Relaxed structures from a DFT study of these cases:
- MoO2Cl2 adsorbed on a full inhibitor layer of 3-hexyne (bound by hexyne → C6H9* + H*; 2.6 per nm²) on bare C54-TiSi2(001)
- the reaction MoO2Cl2 → MoOCl2* + O* at a full inhibitor layer of 3-hexyne (bound by hexyne → C6H9* + H*; 2.6 per nm²) on bare C54-TiSi2(001)
- MoO2Cl2 adsorbed on a full inhibitor layer of 3-hexyne (bound by hexyne → C6H9* + H*; 2.6 per nm²), less one molecule per cell, on bare C54-TiSi2(001)
- the reaction MoO2Cl2 → MoO2Cl* + Cl* at a full inhibitor layer of 3-hexyne (bound by hexyne → C6H9* + H*; 2.6 per nm²), less one molecule per cell, on bare C54-TiSi2(001)

They can include metastable forms and reference structures, such as a clean host or a free molecule. Learned potentials proposed many of the starting structures, and made any amorphous part.

A slab (C18Cl2H30MoO2Si64Ti32), relaxed in r2SCAN+rVV10 with the first 48 atoms held:
149
Lattice="12.5473 0 0 -1.763 12.492 0 0 0 22.5" pbc="T T F"
Si 4.962 0.254 6
Ti 2.242 0.781 6
Si 12.07 1.307 6
Si 9.447 1.816 6
Ti 6.727 2.342 6
Si 4.008 2.869 6
Si 1.384 3.377 6
Ti 11.212 3.904 6
Si 8.493 4.43 6
Si 5.869 4.939 6
Ti 3.15 5.465 6
Si 0.43 5.992 6
Si 10.354 6.5 6
Ti 7.634 7.027 6
Si 4.915 7.553 6
Si 2.292 8.062 6
Ti -0.428 8.588 6
Si 9.4 9.115 6
Si 6.776 9.623 6
Ti 4.057 10.15 6
Si 1.338 10.676 6
Si -1.286 11.184 6
Ti 8.542 11.711 6
Si 5.822 12.238 6
Ti 0 0 8.127
Si 9.828 0.527 8.127
Si 7.204 1.035 8.127
Ti 4.485 1.562 8.127
Si 1.765 2.088 8.127
Si 11.689 2.596 8.127
Ti 8.97 3.123 8.127
Si 6.25 3.65 8.127
Si 3.627 4.158 8.127
Ti 0.907 4.684 8.127
Si 10.735 5.211 8.127
Si 8.112 5.719 8.127
Ti 5.392 6.246 8.127
Si 2.673 6.773 8.127
Si 0.049 7.281 8.127
Ti 9.877 7.808 8.127
Si 7.158 8.334 8.127
Si 4.534 8.842 8.127
Ti 1.815 9.369 8.127
Si -0.905 9.896 8.127
Si 9.019 10.404 8.127
Ti 6.299 10.931 8.127
Si 3.58 11.457 8.127
Si 0.956 11.965 8.127
Si 3.554 0.5 10.194
Si 9.927 4.175 10.241
Si 1.808 5.72 10.233
Ti 3.604 7.791 10.223
Ti 0.053 10.926 10.232
Ti 6.276 0.017 10.292
Si 0.863 1.039 10.298
Ti 10.75 1.553 10.283
Si 8.009 2.143 10.307
Si 5.403 2.596 10.326
Ti 2.676 3.122 10.284
Si 0.017 3.615 10.275
Si 4.428 5.201 10.267
Ti -0.835 6.236 10.261
Si 8.972 6.767 10.296
Si 6.361 7.235 10.334
Si 0.909 8.351 10.282
Si 10.83 8.897 10.267
Ti 8.081 9.349 10.316
Si 5.375 9.9 10.303
Si 2.77 10.343 10.305
Si 9.863 11.436 10.305
Si 7.225 11.969 10.254
Ti 7.181 4.688 10.353
Si 3.021 1.583 12.245
Si 10.391 3.056 12.307
Si 3.954 6.413 12.317
Si 11.338 7.711 12.336
Si -0.477 12.223 12.327
Si 11.12 0.163 12.381
Ti 8.402 0.783 12.429
Si 5.44 1.193 12.393
Si 2.222 4.544 12.406
Si -0.287 4.812 12.357
Ti 9.654 5.568 12.415
Ti 1.381 7.041 12.384
Si 8.94 8.079 12.396
Si 3.382 8.941 12.438
Si 0.372 9.64 12.4
Si 7.604 10.731 12.373
Si 4.811 11.21 12.428
Ti 2.153 11.649 12.376
Si 7.995 3.534 12.474
Ti 4.671 3.788 12.509
Si 6.278 5.852 12.487
Ti 5.936 8.585 12.49
Ti 0.387 2.198 12.637
Ti 10.382 10.251 12.585
H 6.923 9.88 13.557
H 5.581 12.028 13.558
H 3.105 4.046 13.682
C 8.433 6.87 13.734
C 2.017 8.633 13.724
C 7.43 2.37 13.775
C 1.584 10.021 13.821
C 5.982 2.218 13.857
C 6.99 6.876 13.884
H 8.984 0.902 14.33
O 0.41 2.056 14.428
H 10.272 5.886 14.381
H 1.624 6.597 14.414
Mo 12.391 0.196 14.589
C 2.063 11.028 14.618
H 1.581 12.014 14.569
C 8.396 1.797 14.766
H 4.084 2.298 14.779
C 5.09 2.714 14.784
C 9.39 6.461 14.825
H 5.165 7.37 14.828
C 1.878 7.622 14.832
C 6.234 7.584 14.795
H 9.234 2.473 14.964
Cl 10.38 10.141 14.956
O 10.834 0.321 15.251
H 9.92 7.313 15.268
H 2.842 7.414 15.312
H 8.337 4.678 15.43
H -0.159 8.122 15.368
H 3.646 9.951 15.566
H 7.818 8.716 15.712
C 3.023 10.833 15.742
H 6.961 0.622 15.884
H 6.396 4.036 15.871
C 8.796 5.553 15.894
C 0.803 7.962 15.858
C 6.786 8.421 15.908
H 3.67 11.703 15.857
C 5.413 3.577 15.961
H 6.196 9.331 16.045
C 7.836 1.246 16.068
H 4.669 4.371 16.066
Cl 1.598 0.035 16.202
H 1.049 8.88 16.392
H 8.032 6.072 16.471
H 8.596 0.647 16.569
H 9.572 5.209 16.579
H 0.696 7.154 16.583
H 7.542 2.06 16.73
H 2.492 10.696 16.691
H 5.378 2.992 16.887
H 6.757 7.884 16.863

A slab (C18Cl2H30MoO2Si64Ti32), relaxed in r2SCAN+rVV10 with the first 48 atoms held:
149
Lattice="12.5473 0 0 -1.763 12.492 0 0 0 22.5" pbc="T T F"
Si 4.962 0.254 6
Ti 2.242 0.781 6
Si 12.07 1.307 6
Si 9.447 1.816 6
Ti 6.727 2.342 6
Si 4.008 2.869 6
Si 1.384 3.377 6
Ti 11.212 3.904 6
Si 8.493 4.43 6
Si 5.869 4.939 6
Ti 3.15 5.465 6
Si 0.43 5.992 6
Si 10.354 6.5 6
Ti 7.634 7.027 6
Si 4.915 7.553 6
Si 2.292 8.062 6
Ti -0.428 8.588 6
Si 9.4 9.115 6
Si 6.776 9.623 6
Ti 4.057 10.15 6
Si 1.338 10.676 6
Si -1.286 11.184 6
Ti 8.542 11.711 6
Si 5.822 12.238 6
Ti 0 0 8.127
Si 9.828 0.527 8.127
Si 7.204 1.035 8.127
Ti 4.485 1.562 8.127
Si 1.765 2.088 8.127
Si 11.689 2.596 8.127
Ti 8.97 3.123 8.127
Si 6.25 3.65 8.127
Si 3.627 4.158 8.127
Ti 0.907 4.684 8.127
Si 10.735 5.211 8.127
Si 8.112 5.719 8.127
Ti 5.392 6.246 8.127
Si 2.673 6.773 8.127
Si 0.049 7.281 8.127
Ti 9.877 7.808 8.127
Si 7.158 8.334 8.127
Si 4.534 8.842 8.127
Ti 1.815 9.369 8.127
Si -0.905 9.896 8.127
Si 9.019 10.404 8.127
Ti 6.299 10.931 8.127
Si 3.58 11.457 8.127
Si 0.956 11.965 8.127
Si 3.56 0.488 10.196
Si 9.919 4.18 10.239
Si 1.808 5.732 10.23
Ti 3.602 7.801 10.232
Si 10.83 8.88 10.249
Ti 6.276 0.021 10.291
Si 0.885 1.025 10.288
Ti 10.764 1.547 10.316
Si 8.008 2.148 10.339
Si 5.405 2.598 10.322
Ti 2.673 3.134 10.287
Si 0.018 3.64 10.266
Si 4.431 5.202 10.266
Ti -0.842 6.25 10.253
Si 8.973 6.751 10.285
Si 6.357 7.229 10.325
Si 0.911 8.37 10.288
Ti 8.083 9.337 10.289
Si 5.374 9.905 10.299
Si 2.758 10.359 10.307
Ti 0.026 10.947 10.28
Si 9.841 11.435 10.26
Si 7.207 11.981 10.254
Ti 7.186 4.683 10.355
Si 3.042 1.574 12.237
Si 10.424 3.068 12.294
Si -0.288 4.834 12.343
Si 3.962 6.413 12.308
Si 11.334 7.711 12.325
Si 7.617 10.695 12.323
Ti 8.434 0.772 12.444
Si 5.464 1.201 12.389
Si 2.213 4.556 12.398
Ti 9.636 5.555 12.422
Ti 1.388 7.063 12.384
Si 8.921 8.071 12.355
Si 3.377 9.002 12.439
Si 0.352 9.66 12.433
Si 4.822 11.222 12.434
Ti 2.159 11.659 12.39
Si -0.554 12.285 12.397
Si 10.985 0.124 12.453
Ti 0.48 2.309 12.466
Si 8.033 3.503 12.501
Ti 4.677 3.8 12.515
Si 6.301 5.854 12.474
Ti 5.936 8.579 12.467
Ti 10.348 10.208 12.483
H 6.931 9.871 13.524
H 5.605 12.017 13.575
H 3.112 4.067 13.669
C 8.426 6.93 13.741
C 2.028 8.669 13.73
C 6.036 2.234 13.85
C 7.479 2.394 13.879
C 6.983 6.888 13.885
C 1.534 10.041 13.856
O 10.676 0.535 14.075
H 10.153 5.756 14.401
H 1.615 6.621 14.395
Mo -1.744 12.481 14.545
H 4.114 2.242 14.744
C 5.086 2.731 14.734
C 1.961 11.055 14.679
H 1.387 11.986 14.696
Cl 0.352 2.446 14.835
C 9.415 6.539 14.807
H 5.118 7.305 14.775
C 1.88 7.643 14.823
C 6.177 7.566 14.777
Cl 9.962 10.186 14.87
H 9.287 2.521 15.036
H 10.105 7.354 15.055
C 8.214 2.389 15.215
H 2.839 7.416 15.305
H -0.138 8.226 15.358
H 8.423 0.242 15.519
H 6.034 4.458 15.614
H 3.582 9.994 15.592
O -0.542 12.226 15.727
H 7.902 3.236 15.832
H 8.026 5.234 15.829
H 7.669 8.759 15.768
C 2.971 10.884 15.766
H 3.631 11.752 15.825
C 5.353 3.65 15.89
C 0.806 7.985 15.851
C 6.635 8.438 15.904
C 7.996 1.111 16.024
H 6.011 9.332 15.982
C 8.835 5.921 16.071
H 6.931 0.928 16.184
H 4.42 4.102 16.23
H 1.097 8.856 16.438
H 0.641 7.147 16.53
H 9.601 5.367 16.616
H 5.792 3.12 16.744
H 8.442 6.694 16.728
H 2.484 10.78 16.742
H 6.557 7.917 16.865
H 8.477 1.194 17.001

A slab (C18Cl2H30MoO2Si64Ti32), relaxed in r2SCAN+rVV10 with the first 48 atoms held:
149
Lattice="12.5473 0 0 -1.763 12.492 0 0 0 22.5" pbc="T T F"
Si 4.962 0.254 6
Ti 2.242 0.781 6
Si 12.07 1.307 6
Si 9.447 1.816 6
Ti 6.727 2.342 6
Si 4.008 2.869 6
Si 1.384 3.377 6
Ti 11.212 3.904 6
Si 8.493 4.43 6
Si 5.869 4.939 6
Ti 3.15 5.465 6
Si 0.43 5.992 6
Si 10.354 6.5 6
Ti 7.634 7.027 6
Si 4.915 7.553 6
Si 2.292 8.062 6
Ti -0.428 8.588 6
Si 9.4 9.115 6
Si 6.776 9.623 6
Ti 4.057 10.15 6
Si 1.338 10.676 6
Si -1.286 11.184 6
Ti 8.542 11.711 6
Si 5.822 12.238 6
Ti 0 0 8.127
Si 9.828 0.527 8.127
Si 7.204 1.035 8.127
Ti 4.485 1.562 8.127
Si 1.765 2.088 8.127
Si 11.689 2.596 8.127
Ti 8.97 3.123 8.127
Si 6.25 3.65 8.127
Si 3.627 4.158 8.127
Ti 0.907 4.684 8.127
Si 10.735 5.211 8.127
Si 8.112 5.719 8.127
Ti 5.392 6.246 8.127
Si 2.673 6.773 8.127
Si 0.049 7.281 8.127
Ti 9.877 7.808 8.127
Si 7.158 8.334 8.127
Si 4.534 8.842 8.127
Ti 1.815 9.369 8.127
Si -0.905 9.896 8.127
Si 9.019 10.404 8.127
Ti 6.299 10.931 8.127
Si 3.58 11.457 8.127
Si 0.956 11.965 8.127
Si 3.564 0.49 10.193
Si 0.889 1.063 10.245
Ti 10.754 1.569 10.234
Si 1.799 5.733 10.233
Ti 3.597 7.809 10.237
Ti 0.029 10.939 10.228
Ti 6.275 0.014 10.298
Si 8.027 2.105 10.347
Si 5.425 2.576 10.32
Ti 2.682 3.124 10.291
Si 0.008 3.636 10.277
Si 9.951 4.152 10.271
Ti 7.199 4.662 10.341
Si 4.429 5.207 10.257
Ti -0.853 6.25 10.257
Si 8.967 6.762 10.296
Si 6.36 7.218 10.307
Si 0.902 8.357 10.289
Si 10.82 8.906 10.262
Ti 8.084 9.347 10.305
Si 5.37 9.917 10.323
Si 2.746 10.371 10.304
Si 9.826 11.486 10.313
Si 7.23 11.959 10.326
Si 3.028 1.557 12.232
Si -0.306 4.835 12.34
Si 3.962 6.421 12.299
Si 11.31 7.729 12.33
Si -0.556 12.316 12.26
Si 11.223 0.378 12.407
Si 5.433 1.175 12.405
Si 10.429 2.947 12.361
Si 2.213 4.562 12.389
Ti 9.655 5.562 12.419
Si 6.287 5.826 12.44
Ti 1.385 7.051 12.395
Si 8.9 8.085 12.393
Ti 5.874 8.507 12.435
Si 0.304 9.637 12.398
Si 7.613 10.59 12.437
Ti 2.1 11.637 12.398
Si 8.036 3.529 12.475
Ti 4.661 3.792 12.478
Si 3.342 9.046 12.453
Ti 10.315 10.263 12.513
Si 4.77 11.222 12.472
Ti 8.511 0.786 12.589
Ti 0.491 2.328 12.562
H 6.718 9.754 13.501
H 3.155 4.075 13.631
H 5.559 11.95 13.626
C 8.419 6.886 13.736
C 5.953 2.257 13.839
C 7.396 2.449 13.811
C 2.013 8.685 13.755
C 6.973 6.826 13.868
C 1.412 10.013 13.87
H 10.243 5.841 14.361
H 1.719 6.607 14.388
H 8.885 1.012 14.503
H 4.038 2.328 14.741
C 5.028 2.78 14.727
C 1.668 11.053 14.734
Mo 8.656 11.836 14.679
H 0.974 11.897 14.747
Cl 0.956 2.463 14.787
C 9.383 6.454 14.809
H 5.112 7.197 14.78
C 6.176 7.438 14.804
C 1.925 7.637 14.833
C 8.292 1.956 14.883
Cl 10.364 10.18 14.948
H 9.153 2.608 15.058
H 9.953 7.292 15.229
H 2.897 7.452 15.306
H -0.125 8.053 15.387
O 7.253 11.186 15.449
H 8.259 4.734 15.465
O 11.074 0.649 15.577
H 3.432 10.23 15.64
H 6.25 4.253 15.72
C 2.68 10.998 15.836
C 5.304 3.729 15.851
H 4.506 4.474 15.918
C 8.8 5.573 15.906
C 0.838 7.884 15.873
H 7.697 8.509 15.88
H 3.191 11.958 15.939
H 6.862 0.783 16.011
C 6.645 8.234 15.974
H 6.08 9.161 16.076
C 7.696 1.463 16.188
H 9.596 5.172 16.535
H 8.111 6.132 16.537
H 0.743 7.025 16.539
H 1.068 8.765 16.472
H 8.454 0.93 16.76
H 7.344 2.309 16.778
H 5.325 3.207 16.813
H 2.213 10.781 16.804
H 6.512 7.67 16.905
